Relaxed structures from a DFT study of gaseous NbFCl4; name: tetrachlorofluoroniobium

They can include metastable forms and fragments. An ion may have rearranged or come apart. Learned potentials proposed many of the starting structures.

The neutral form of NbFCl4 (4 Cl, 1 F and 1 Nb atoms, singlet), relaxed in ωB97X-D3(BJ):
6
pbc="F F F"
Nb 0.018 0.007 -0.046
F 0.654 0.236 -1.783
Cl -2.077 -0.049 -0.874
Cl -0.776 -0.279 2.098
Cl 1.222 -1.893 0.095
Cl 0.959 1.978 0.51

The cation of NbFCl4 (4 Cl, 1 F and 1 Nb atoms, charge +1, doublet), relaxed in ωB97X-D3(BJ):
6
pbc="F F F"
Nb 0.224 0.031 -0.13
F 0.386 0.339 -1.908
Cl -2.114 -0.03 -0.569
Cl -1.207 -0.303 1.77
Cl 1.416 -1.781 0.128
Cl 1.295 1.745 0.709

The anion of NbFCl4 (4 Cl, 1 F and 1 Nb atoms, charge -1, doublet), relaxed in ωB97X-D3(BJ):
6
pbc="F F F"
Nb 0.005 -0.042 -0.093
F 0.103 -0.806 -1.781
Cl -2.08 0.989 -0.725
Cl -1.032 -1.079 1.717
Cl 2.095 -1.106 0.464
Cl 0.908 2.044 0.417
